Relaxed surfaces of Ga4V2O9 (C2/m)

Miller indices refer to the conventional cell with roughly a = 12.3 Å, b = 9.1 Å, c = 5.8 Å, beta = 103.7°. A slab's termination, or an adsorbate's site, needn't be the most stable one. Unless it was free, the lattice is the bulk crystal's, which may come from another functional.

A (100) slab (32 Ga, 72 O and 16 V atoms), relaxed in r2SCAN:
120
Lattice="9.1907 0 0 0 11.7181 0 0 0 24.72" pbc="T T F"
O 4.595 1.237 7.347
O 4.595 7.096 7.347
O 1.498 1.225 7.376
O 7.692 1.225 7.376
O 1.499 4.545 7.393
O 4.595 4.513 7.377
O 7.692 4.545 7.393
O 1.498 7.084 7.376
O 7.692 7.084 7.376
O 1.499 10.404 7.393
O 4.595 10.372 7.377
O 7.692 10.404 7.393
Ga 0 5.819 7.639
V 3.059 5.811 7.618
V 6.132 5.811 7.618
Ga 0 11.679 7.639
V 3.059 11.67 7.618
V 6.132 11.67 7.618
Ga 1.508 2.88 8.221
Ga 4.595 2.868 8.204
Ga 7.682 2.88 8.221
Ga 1.508 8.739 8.221
Ga 4.595 8.727 8.204
Ga 7.682 8.739 8.221
O 0 2.878 9.301
O 3.059 2.857 9.272
O 6.132 2.857 9.272
O 0 8.737 9.301
O 3.059 8.716 9.272
O 6.132 8.716 9.272
O 0 5.848 9.535
O 3.058 5.836 9.514
O 6.132 5.836 9.514
O 0 11.707 9.535
O 3.058 11.695 9.514
O 6.132 11.695 9.514
Ga 4.595 5.796 10.545
Ga 4.595 11.655 10.545
Ga 1.519 5.808 10.555
Ga 7.672 5.808 10.555
Ga 1.519 11.667 10.555
Ga 7.672 11.667 10.555
V 3.074 2.915 11.226
V 6.116 2.915 11.226
Ga 0 2.978 11.232
Ga 0 8.837 11.232
V 3.074 8.774 11.226
V 6.116 8.774 11.226
O 1.503 1.582 11.442
O 7.688 1.582 11.442
O 1.523 4.184 11.378
O 4.595 4.182 11.368
O 7.668 4.184 11.378
O 1.503 7.441 11.442
O 7.688 7.441 11.442
O 1.523 10.043 11.378
O 4.595 10.041 11.368
O 7.668 10.043 11.378
O 4.595 1.531 11.452
O 4.595 7.39 11.452
O 3.073 0.118 13.342
O 6.118 0.118 13.342
O 3.092 2.72 13.278
O 6.098 2.72 13.278
O 0 2.771 13.268
O 3.073 5.977 13.342
O 6.118 5.977 13.342
O 0 8.63 13.268
O 3.092 8.58 13.278
O 6.098 8.58 13.278
O 0 0.12 13.352
O 0 5.979 13.352
Ga 4.595 1.324 13.488
V 1.521 1.387 13.494
V 7.67 1.387 13.494
V 1.521 7.246 13.494
Ga 4.595 7.183 13.488
V 7.67 7.246 13.494
Ga 0 4.366 14.175
Ga 3.076 4.353 14.165
Ga 6.114 4.353 14.165
Ga 0 10.225 14.175
Ga 3.076 10.212 14.165
Ga 6.114 10.212 14.165
O 1.537 4.325 15.206
O 4.595 4.314 15.185
O 7.654 4.325 15.206
O 1.537 10.184 15.206
O 4.595 10.173 15.185
O 7.654 10.184 15.206
O 1.536 1.445 15.448
O 4.595 1.425 15.419
O 7.654 1.445 15.448
O 1.536 7.304 15.448
O 4.595 7.284 15.419
O 7.654 7.304 15.448
Ga 0 1.434 16.516
Ga 3.087 1.422 16.499
Ga 6.104 1.422 16.499
Ga 0 7.293 16.516
Ga 3.087 7.281 16.499
Ga 6.104 7.281 16.499
Ga 4.595 4.342 17.081
V 1.536 4.35 17.102
V 7.654 4.35 17.102
V 1.536 10.209 17.102
Ga 4.595 10.201 17.081
V 7.654 10.209 17.102
O 3.097 3.077 17.344
O 6.094 3.077 17.344
O 0 5.648 17.343
O 3.097 5.616 17.327
O 6.094 5.616 17.327
O 3.097 8.937 17.344
O 6.094 8.937 17.344
O 0 11.507 17.343
O 3.097 11.475 17.327
O 6.094 11.475 17.327
O 0 3.065 17.373
O 0 8.924 17.373

A (100) slab with H2O added as an adsorbate (32 Ga, 2 H, 73 O and 16 V atoms), relaxed in r2SCAN with the first 78 atoms held:
123
Lattice="9.1907 0 0 0 11.7181 0 0 0 24.72" pbc="T T F"
O 1.498 1.225 6.126
O 4.595 1.237 6.097
O 7.692 1.225 6.126
O 1.499 4.545 6.143
O 4.595 4.513 6.127
O 7.692 4.545 6.143
O 1.498 7.084 6.126
O 4.595 7.096 6.097
O 7.692 7.084 6.126
O 1.499 10.404 6.143
O 4.595 10.372 6.127
O 7.692 10.404 6.143
Ga 0 5.819 6.389
V 3.059 5.811 6.368
V 6.132 5.811 6.368
Ga 0 11.679 6.389
V 3.059 11.67 6.368
V 6.132 11.67 6.368
Ga 1.508 2.88 6.971
Ga 4.595 2.868 6.954
Ga 7.682 2.88 6.971
Ga 1.508 8.739 6.971
Ga 4.595 8.727 6.954
Ga 7.682 8.739 6.971
O 3.059 2.857 8.022
O 6.132 2.857 8.022
O 3.059 8.716 8.022
O 6.132 8.716 8.022
O 0 2.878 8.051
O 0 8.737 8.051
O 0 5.848 8.285
O 3.058 5.836 8.264
O 6.132 5.836 8.264
O 0 11.707 8.285
O 3.058 11.695 8.264
O 6.132 11.695 8.264
Ga 1.519 5.808 9.305
Ga 4.595 5.796 9.295
Ga 7.672 5.808 9.305
Ga 1.519 11.667 9.305
Ga 4.595 11.655 9.295
Ga 7.672 11.667 9.305
V 3.074 2.915 9.976
V 6.116 2.915 9.976
Ga 0 2.978 9.982
Ga 0 8.837 9.982
V 3.074 8.774 9.976
V 6.116 8.774 9.976
O 1.523 4.184 10.128
O 4.595 4.182 10.118
O 7.668 4.184 10.128
O 1.523 10.043 10.128
O 4.595 10.041 10.118
O 7.668 10.043 10.128
O 4.595 1.531 10.202
O 1.503 1.582 10.192
O 7.688 1.582 10.192
O 1.503 7.441 10.192
O 4.595 7.39 10.202
O 7.688 7.441 10.192
O 3.092 2.72 12.028
O 6.098 2.72 12.028
O 0 2.771 12.018
O 0 8.63 12.018
O 3.092 8.58 12.028
O 6.098 8.58 12.028
O 0 0.12 12.102
O 3.073 0.118 12.092
O 6.118 0.118 12.092
O 0 5.979 12.102
O 3.073 5.977 12.092
O 6.118 5.977 12.092
Ga 4.595 1.324 12.238
V 1.521 1.387 12.244
V 7.67 1.387 12.244
V 1.521 7.246 12.244
Ga 4.595 7.183 12.238
V 7.67 7.246 12.244
Ga 3.079 4.353 12.908
Ga 6.136 4.354 12.93
Ga 9.178 4.366 12.944
Ga 0 10.225 12.923
Ga 3.076 10.212 12.913
Ga 6.114 10.212 12.912
O 4.6 4.312 13.929
O 4.596 10.172 13.936
O 1.543 4.325 13.953
O 7.656 4.331 13.995
O 1.537 10.186 13.956
O 7.653 10.183 13.955
O 1.537 1.437 14.194
O 4.59 1.419 14.167
O 7.646 1.441 14.198
O 1.543 7.317 14.192
O 4.595 7.286 14.167
O 7.653 7.308 14.198
Ga 3.083 1.421 15.249
Ga 6.096 1.419 15.246
Ga 3.088 7.281 15.248
Ga 6.102 7.28 15.243
Ga 9.188 1.429 15.255
Ga 0.005 7.3 15.256
Ga 4.585 4.338 15.814
V 1.53 4.353 15.847
Ga 4.595 10.198 15.83
V 7.654 10.208 15.848
V 7.667 4.351 15.941
V 1.537 10.21 15.85
O 0.009 3.055 16.11
O 3.091 3.075 16.094
O 6.06 3.056 16.125
O 3.1 5.619 16.077
O 6.071 5.629 16.099
O 0.031 5.664 16.082
O 3.098 8.935 16.099
O 6.094 8.932 16.1
O 9.19 8.927 16.126
O 3.096 11.475 16.083
O 6.093 11.473 16.084
O 9.189 11.507 16.093
O 7.532 4.361 18.12
H 6.938 3.604 18.231
H 6.966 5.135 18.251

A (100) slab with NH3 added as an adsorbate (32 Ga, 3 H, 1 N, 72 O and 16 V atoms), relaxed in r2SCAN with the first 78 atoms held:
124
Lattice="9.1907 0 0 0 11.7181 0 0 0 24.72" pbc="T T F"
O 1.498 1.225 6.126
O 4.595 1.237 6.097
O 7.692 1.225 6.126
O 1.499 4.545 6.143
O 4.595 4.513 6.127
O 7.692 4.545 6.143
O 1.498 7.084 6.126
O 4.595 7.096 6.097
O 7.692 7.084 6.126
O 1.499 10.404 6.143
O 4.595 10.372 6.127
O 7.692 10.404 6.143
Ga 0 5.819 6.389
V 3.059 5.811 6.368
V 6.132 5.811 6.368
Ga 0 11.679 6.389
V 3.059 11.67 6.368
V 6.132 11.67 6.368
Ga 1.508 2.88 6.971
Ga 4.595 2.868 6.954
Ga 7.682 2.88 6.971
Ga 1.508 8.739 6.971
Ga 4.595 8.727 6.954
Ga 7.682 8.739 6.971
O 3.059 2.857 8.022
O 6.132 2.857 8.022
O 3.059 8.716 8.022
O 6.132 8.716 8.022
O 0 2.878 8.051
O 0 8.737 8.051
O 0 5.848 8.285
O 3.058 5.836 8.264
O 6.132 5.836 8.264
O 0 11.707 8.285
O 3.058 11.695 8.264
O 6.132 11.695 8.264
Ga 1.519 5.808 9.305
Ga 4.595 5.796 9.295
Ga 7.672 5.808 9.305
Ga 1.519 11.667 9.305
Ga 4.595 11.655 9.295
Ga 7.672 11.667 9.305
V 3.074 2.915 9.976
V 6.116 2.915 9.976
Ga 0 2.978 9.982
Ga 0 8.837 9.982
V 3.074 8.774 9.976
V 6.116 8.774 9.976
O 1.523 4.184 10.128
O 4.595 4.182 10.118
O 7.668 4.184 10.128
O 1.523 10.043 10.128
O 4.595 10.041 10.118
O 7.668 10.043 10.128
O 4.595 1.531 10.202
O 1.503 1.582 10.192
O 7.688 1.582 10.192
O 1.503 7.441 10.192
O 4.595 7.39 10.202
O 7.688 7.441 10.192
O 3.092 2.72 12.028
O 6.098 2.72 12.028
O 0 2.771 12.018
O 0 8.63 12.018
O 3.092 8.58 12.028
O 6.098 8.58 12.028
O 0 0.12 12.102
O 3.073 0.118 12.092
O 6.118 0.118 12.092
O 0 5.979 12.102
O 3.073 5.977 12.092
O 6.118 5.977 12.092
Ga 4.595 1.324 12.238
V 1.521 1.387 12.244
V 7.67 1.387 12.244
V 1.521 7.246 12.244
Ga 4.595 7.183 12.238
V 7.67 7.246 12.244
Ga 0 4.366 12.921
Ga 3.076 4.353 12.912
Ga 6.113 4.353 12.911
Ga 3.078 10.212 12.902
Ga 6.14 10.213 12.938
Ga 9.166 10.225 12.946
O 4.595 4.314 13.936
O 1.539 10.183 13.944
O 4.595 10.171 13.926
O 1.537 4.327 13.956
O 7.653 4.325 13.954
O 7.655 10.187 14.006
O 4.593 1.432 14.166
O 1.541 1.456 14.195
O 7.656 1.451 14.2
O 1.538 7.296 14.196
O 4.59 7.275 14.167
O 7.652 7.298 14.2
Ga 3.088 1.422 15.248
Ga 6.102 1.42 15.241
Ga 3.085 7.279 15.249
Ga 6.098 7.281 15.243
Ga 0.005 1.437 15.26
Ga 0.001 7.292 15.26
Ga 4.595 4.34 15.83
V 1.535 4.351 15.849
V 7.654 4.351 15.846
V 1.539 10.211 15.831
Ga 4.59 10.197 15.812
V 7.658 10.21 15.981
O 3.097 3.076 16.103
O 6.094 3.074 16.102
O 9.189 3.066 16.131
O 3.096 5.616 16.087
O 6.094 5.616 16.084
O 9.19 5.65 16.1
O 0.028 8.91 16.132
O 3.092 8.933 16.097
O 6.058 8.917 16.113
O 0.04 11.526 16.102
O 3.098 11.477 16.078
O 6.065 11.487 16.087
N 7.599 10.233 18.159
H 7.057 9.433 18.463
H 7.12 11.075 18.457
H 8.508 10.2 18.603

A (100) slab with NH3 added as an adsorbate (32 Ga, 3 H, 1 N, 72 O and 16 V atoms), relaxed in r2SCAN with the first 78 atoms held:
124
Lattice="9.1907 0 0 0 11.7181 0 0 0 24.72" pbc="T T F"
O 1.498 1.225 6.126
O 4.595 1.237 6.097
O 7.692 1.225 6.126
O 1.499 4.545 6.143
O 4.595 4.513 6.127
O 7.692 4.545 6.143
O 1.498 7.084 6.126
O 4.595 7.096 6.097
O 7.692 7.084 6.126
O 1.499 10.404 6.143
O 4.595 10.372 6.127
O 7.692 10.404 6.143
Ga 0 5.819 6.389
V 3.059 5.811 6.368
V 6.132 5.811 6.368
Ga 0 11.679 6.389
V 3.059 11.67 6.368
V 6.132 11.67 6.368
Ga 1.508 2.88 6.971
Ga 4.595 2.868 6.954
Ga 7.682 2.88 6.971
Ga 1.508 8.739 6.971
Ga 4.595 8.727 6.954
Ga 7.682 8.739 6.971
O 3.059 2.857 8.022
O 6.132 2.857 8.022
O 3.059 8.716 8.022
O 6.132 8.716 8.022
O 0 2.878 8.051
O 0 8.737 8.051
O 0 5.848 8.285
O 3.058 5.836 8.264
O 6.132 5.836 8.264
O 0 11.707 8.285
O 3.058 11.695 8.264
O 6.132 11.695 8.264
Ga 1.519 5.808 9.305
Ga 4.595 5.796 9.295
Ga 7.672 5.808 9.305
Ga 1.519 11.667 9.305
Ga 4.595 11.655 9.295
Ga 7.672 11.667 9.305
V 3.074 2.915 9.976
V 6.116 2.915 9.976
Ga 0 2.978 9.982
Ga 0 8.837 9.982
V 3.074 8.774 9.976
V 6.116 8.774 9.976
O 1.523 4.184 10.128
O 4.595 4.182 10.118
O 7.668 4.184 10.128
O 1.523 10.043 10.128
O 4.595 10.041 10.118
O 7.668 10.043 10.128
O 4.595 1.531 10.202
O 1.503 1.582 10.192
O 7.688 1.582 10.192
O 1.503 7.441 10.192
O 4.595 7.39 10.202
O 7.688 7.441 10.192
O 3.092 2.72 12.028
O 6.098 2.72 12.028
O 0 2.771 12.018
O 0 8.63 12.018
O 3.092 8.58 12.028
O 6.098 8.58 12.028
O 0 0.12 12.102
O 3.073 0.118 12.092
O 6.118 0.118 12.092
O 0 5.979 12.102
O 3.073 5.977 12.092
O 6.118 5.977 12.092
Ga 4.595 1.324 12.238
V 1.521 1.387 12.244
V 7.67 1.387 12.244
V 1.521 7.246 12.244
Ga 4.595 7.183 12.238
V 7.67 7.246 12.244
Ga 0 4.365 12.908
Ga 3.103 4.354 12.944
Ga 6.087 4.354 12.944
Ga 0 10.225 12.922
Ga 3.076 10.212 12.91
Ga 6.114 10.212 12.911
O 1.535 4.324 13.942
O 7.656 4.324 13.941
O 4.595 10.174 13.934
O 4.595 4.318 14.013
O 1.537 10.186 13.957
O 7.654 10.186 13.957
O 1.529 1.433 14.193
O 4.595 1.416 14.169
O 7.66 1.433 14.193
O 1.53 7.32 14.191
O 4.596 7.293 14.169
O 7.661 7.319 14.192
Ga 3.08 1.417 15.238
Ga 6.11 1.418 15.24
Ga 3.081 7.287 15.237
Ga 6.11 7.286 15.239
Ga -0.001 1.432 15.266
Ga 0 7.3 15.265
V 1.525 4.351 15.828
V 7.668 4.352 15.826
V 1.536 10.211 15.849
Ga 4.595 10.201 15.826
V 7.654 10.211 15.849
Ga 4.6 4.341 15.998
O 0 3.062 16.128
O 3.053 3.052 16.101
O 6.137 3.054 16.099
O 3.052 5.643 16.081
O 6.139 5.641 16.082
O 0.001 5.656 16.095
O 0 8.926 16.137
O 3.098 8.937 16.102
O 6.094 8.937 16.101
O 0 11.509 16.105
O 3.096 11.475 16.086
O 6.094 11.475 16.085
N 4.568 4.363 18.114
H 4.082 3.534 18.437
H 4.064 5.186 18.421
H 5.5 4.376 18.508

A (100) slab (32 Ga, 72 O and 16 V atoms), relaxed in HSE06+D4 with the first 78 atoms held:
120
Lattice="9.1907 0 0 0 11.7181 0 0 0 24.72" pbc="T T F"
O 1.498 1.225 6.126
O 4.595 1.237 6.097
O 7.692 1.225 6.126
O 1.499 4.545 6.143
O 4.595 4.513 6.127
O 7.692 4.545 6.143
O 1.498 7.084 6.126
O 4.595 7.096 6.097
O 7.692 7.084 6.126
O 1.499 10.404 6.143
O 4.595 10.372 6.127
O 7.692 10.404 6.143
Ga 0 5.819 6.389
V 3.059 5.811 6.368
V 6.132 5.811 6.368
Ga 0 11.679 6.389
V 3.059 11.67 6.368
V 6.132 11.67 6.368
Ga 1.508 2.88 6.971
Ga 4.595 2.868 6.954
Ga 7.682 2.88 6.971
Ga 1.508 8.739 6.971
Ga 4.595 8.727 6.954
Ga 7.682 8.739 6.971
O 3.059 2.857 8.022
O 6.132 2.857 8.022
O 3.059 8.716 8.022
O 6.132 8.716 8.022
O 0 2.878 8.051
O 0 8.737 8.051
O 0 5.848 8.285
O 3.058 5.836 8.264
O 6.132 5.836 8.264
O 0 11.707 8.285
O 3.058 11.695 8.264
O 6.132 11.695 8.264
Ga 1.519 5.808 9.305
Ga 4.595 5.796 9.295
Ga 7.672 5.808 9.305
Ga 1.519 11.667 9.305
Ga 4.595 11.655 9.295
Ga 7.672 11.667 9.305
V 3.074 2.915 9.976
V 6.116 2.915 9.976
Ga 0 2.978 9.982
Ga 0 8.837 9.982
V 3.074 8.774 9.976
V 6.116 8.774 9.976
O 1.523 4.184 10.128
O 4.595 4.182 10.118
O 7.668 4.184 10.128
O 1.523 10.043 10.128
O 4.595 10.041 10.118
O 7.668 10.043 10.128
O 4.595 1.531 10.202
O 1.503 1.582 10.192
O 7.688 1.582 10.192
O 1.503 7.441 10.192
O 4.595 7.39 10.202
O 7.688 7.441 10.192
O 3.092 2.72 12.028
O 6.098 2.72 12.028
O 0 2.771 12.018
O 0 8.63 12.018
O 3.092 8.58 12.028
O 6.098 8.58 12.028
O 0 0.12 12.102
O 3.073 0.118 12.092
O 6.118 0.118 12.092
O 0 5.979 12.102
O 3.073 5.977 12.092
O 6.118 5.977 12.092
Ga 4.595 1.324 12.238
V 1.521 1.387 12.244
V 7.67 1.387 12.244
V 1.521 7.246 12.244
Ga 4.595 7.183 12.238
V 7.67 7.246 12.244
Ga 0 4.369 12.911
Ga 3.075 4.353 12.896
Ga 6.116 4.353 12.896
Ga 0 10.228 12.911
Ga 3.075 10.212 12.896
Ga 6.116 10.212 12.896
O 1.538 4.323 13.927
O 4.595 4.316 13.903
O 7.652 4.323 13.927
O 1.538 10.182 13.927
O 4.595 10.175 13.903
O 7.652 10.182 13.927
O 1.537 1.445 14.181
O 4.595 1.427 14.153
O 7.654 1.445 14.181
O 1.537 7.304 14.181
O 4.595 7.287 14.153
O 7.654 7.304 14.181
Ga 0 1.431 15.234
Ga 3.086 1.423 15.219
Ga 6.105 1.423 15.219
Ga 0 7.29 15.234
Ga 3.086 7.282 15.219
Ga 6.105 7.282 15.219
V 1.538 4.349 15.814
Ga 4.595 4.342 15.787
V 7.653 4.349 15.814
V 1.538 10.208 15.814
Ga 4.595 10.201 15.787
V 7.653 10.208 15.814
O 0 5.639 16.044
O 3.096 5.614 16.035
O 6.095 5.614 16.035
O 0 11.498 16.044
O 3.096 11.473 16.035
O 6.095 11.473 16.035
O 0 3.069 16.074
O 3.097 3.08 16.055
O 6.094 3.08 16.055
O 0 8.928 16.074
O 3.097 8.939 16.055
O 6.094 8.939 16.055

A (100) slab with H2O added as an adsorbate (32 Ga, 2 H, 73 O and 16 V atoms), relaxed in HSE06+D4 with the first 78 atoms held:
123
Lattice="9.1907 0 0 0 11.7181 0 0 0 24.72" pbc="T T F"
O 1.498 1.225 6.126
O 4.595 1.237 6.097
O 7.692 1.225 6.126
O 1.499 4.545 6.143
O 4.595 4.513 6.127
O 7.692 4.545 6.143
O 1.498 7.084 6.126
O 4.595 7.096 6.097
O 7.692 7.084 6.126
O 1.499 10.404 6.143
O 4.595 10.372 6.127
O 7.692 10.404 6.143
Ga 0 5.819 6.389
V 3.059 5.811 6.368
V 6.132 5.811 6.368
Ga 0 11.679 6.389
V 3.059 11.67 6.368
V 6.132 11.67 6.368
Ga 1.508 2.88 6.971
Ga 4.595 2.868 6.954
Ga 7.682 2.88 6.971
Ga 1.508 8.739 6.971
Ga 4.595 8.727 6.954
Ga 7.682 8.739 6.971
O 3.059 2.857 8.022
O 6.132 2.857 8.022
O 3.059 8.716 8.022
O 6.132 8.716 8.022
O 0 2.878 8.051
O 0 8.737 8.051
O 0 5.848 8.285
O 3.058 5.836 8.264
O 6.132 5.836 8.264
O 0 11.707 8.285
O 3.058 11.695 8.264
O 6.132 11.695 8.264
Ga 1.519 5.808 9.305
Ga 4.595 5.796 9.295
Ga 7.672 5.808 9.305
Ga 1.519 11.667 9.305
Ga 4.595 11.655 9.295
Ga 7.672 11.667 9.305
V 3.074 2.915 9.976
V 6.116 2.915 9.976
Ga 0 2.978 9.982
Ga 0 8.837 9.982
V 3.074 8.774 9.976
V 6.116 8.774 9.976
O 1.523 4.184 10.128
O 4.595 4.182 10.118
O 7.668 4.184 10.128
O 1.523 10.043 10.128
O 4.595 10.041 10.118
O 7.668 10.043 10.128
O 4.595 1.531 10.202
O 1.503 1.582 10.192
O 7.688 1.582 10.192
O 1.503 7.441 10.192
O 4.595 7.39 10.202
O 7.688 7.441 10.192
O 3.092 2.72 12.028
O 6.098 2.72 12.028
O 0 2.771 12.018
O 0 8.63 12.018
O 3.092 8.58 12.028
O 6.098 8.58 12.028
O 0 0.12 12.102
O 3.073 0.118 12.092
O 6.118 0.118 12.092
O 0 5.979 12.102
O 3.073 5.977 12.092
O 6.118 5.977 12.092
Ga 4.595 1.324 12.238
V 1.521 1.387 12.244
V 7.67 1.387 12.244
V 1.521 7.246 12.244
Ga 4.595 7.183 12.238
V 7.67 7.246 12.244
Ga 3.076 4.353 12.889
Ga 6.136 4.354 12.91
Ga 9.179 4.369 12.93
Ga 0 10.227 12.909
Ga 3.074 10.212 12.894
Ga 6.115 10.212 12.893
O 1.543 4.324 13.924
O 4.599 4.314 13.897
O 1.538 10.184 13.929
O 4.595 10.175 13.904
O 7.651 10.183 13.927
O 7.654 4.326 13.965
O 1.536 1.436 14.179
O 4.588 1.423 14.152
O 7.645 1.44 14.182
O 1.543 7.316 14.178
O 4.595 7.29 14.151
O 7.653 7.309 14.182
Ga 3.08 1.421 15.221
Ga 6.096 1.418 15.216
Ga 9.187 1.428 15.225
Ga 0.005 7.296 15.226
Ga 3.087 7.281 15.219
Ga 6.104 7.281 15.214
Ga 4.584 4.339 15.77
V 1.534 4.352 15.81
V 1.539 10.209 15.814
Ga 4.594 10.199 15.787
V 7.651 10.207 15.812
V 7.665 4.348 15.901
O 3.102 5.617 16.036
O 0.029 5.655 16.035
O 3.095 11.473 16.042
O 6.092 11.471 16.042
O 9.187 11.499 16.047
O 0.01 3.061 16.059
O 3.09 3.078 16.056
O 6.057 3.057 16.084
O 6.075 5.626 16.054
O -0.001 8.931 16.078
O 3.098 8.938 16.059
O 6.093 8.935 16.061
O 7.506 4.331 18.076
H 6.892 3.589 18.154
H 6.966 5.116 18.225

A (100) slab with NH3 added as an adsorbate (32 Ga, 3 H, 1 N, 72 O and 16 V atoms), relaxed in HSE06+D4 with the first 78 atoms held:
124
Lattice="9.1907 0 0 0 11.7181 0 0 0 24.72" pbc="T T F"
O 1.498 1.225 6.126
O 4.595 1.237 6.097
O 7.692 1.225 6.126
O 1.499 4.545 6.143
O 4.595 4.513 6.127
O 7.692 4.545 6.143
O 1.498 7.084 6.126
O 4.595 7.096 6.097
O 7.692 7.084 6.126
O 1.499 10.404 6.143
O 4.595 10.372 6.127
O 7.692 10.404 6.143
Ga 0 5.819 6.389
V 3.059 5.811 6.368
V 6.132 5.811 6.368
Ga 0 11.679 6.389
V 3.059 11.67 6.368
V 6.132 11.67 6.368
Ga 1.508 2.88 6.971
Ga 4.595 2.868 6.954
Ga 7.682 2.88 6.971
Ga 1.508 8.739 6.971
Ga 4.595 8.727 6.954
Ga 7.682 8.739 6.971
O 3.059 2.857 8.022
O 6.132 2.857 8.022
O 3.059 8.716 8.022
O 6.132 8.716 8.022
O 0 2.878 8.051
O 0 8.737 8.051
O 0 5.848 8.285
O 3.058 5.836 8.264
O 6.132 5.836 8.264
O 0 11.707 8.285
O 3.058 11.695 8.264
O 6.132 11.695 8.264
Ga 1.519 5.808 9.305
Ga 4.595 5.796 9.295
Ga 7.672 5.808 9.305
Ga 1.519 11.667 9.305
Ga 4.595 11.655 9.295
Ga 7.672 11.667 9.305
V 3.074 2.915 9.976
V 6.116 2.915 9.976
Ga 0 2.978 9.982
Ga 0 8.837 9.982
V 3.074 8.774 9.976
V 6.116 8.774 9.976
O 1.523 4.184 10.128
O 4.595 4.182 10.118
O 7.668 4.184 10.128
O 1.523 10.043 10.128
O 4.595 10.041 10.118
O 7.668 10.043 10.128
O 4.595 1.531 10.202
O 1.503 1.582 10.192
O 7.688 1.582 10.192
O 1.503 7.441 10.192
O 4.595 7.39 10.202
O 7.688 7.441 10.192
O 3.092 2.72 12.028
O 6.098 2.72 12.028
O 0 2.771 12.018
O 0 8.63 12.018
O 3.092 8.58 12.028
O 6.098 8.58 12.028
O 0 0.12 12.102
O 3.073 0.118 12.092
O 6.118 0.118 12.092
O 0 5.979 12.102
O 3.073 5.977 12.092
O 6.118 5.977 12.092
Ga 4.595 1.324 12.238
V 1.521 1.387 12.244
V 7.67 1.387 12.244
V 1.521 7.246 12.244
Ga 4.595 7.183 12.238
V 7.67 7.246 12.244
Ga 0 4.368 12.907
Ga 3.075 4.353 12.893
Ga 6.115 4.353 12.892
Ga 3.076 10.212 12.884
Ga 6.14 10.213 12.918
Ga 9.168 10.227 12.931
O 1.538 4.325 13.929
O 4.595 4.315 13.904
O 7.652 4.324 13.927
O 1.54 10.182 13.916
O 4.595 10.173 13.894
O 7.654 10.184 13.975
O 4.594 1.435 14.15
O 1.542 1.457 14.179
O 7.656 1.451 14.185
O 1.538 7.296 14.181
O 4.589 7.277 14.151
O 7.651 7.298 14.184
Ga 0.006 1.435 15.23
Ga 3.088 1.422 15.218
Ga 6.104 1.421 15.211
Ga 0 7.291 15.229
Ga 3.083 7.28 15.219
Ga 6.098 7.281 15.213
Ga 4.595 4.34 15.784
V 7.652 4.349 15.81
V 1.538 4.35 15.813
V 1.543 10.21 15.795
Ga 4.591 10.197 15.767
V 7.655 10.209 15.937
O 3.095 5.615 16.045
O 6.094 5.614 16.043
O 3.099 11.475 16.037
O 6.067 11.486 16.045
O -0.001 3.072 16.084
O 3.098 3.079 16.063
O 6.095 3.076 16.062
O 9.189 5.642 16.052
O 0.026 8.916 16.084
O 3.092 8.936 16.058
O 6.055 8.919 16.07
O 0.041 11.517 16.054
N 7.593 10.225 18.107
H 7.045 9.426 18.402
H 7.115 11.066 18.406
H 8.5 10.185 18.55
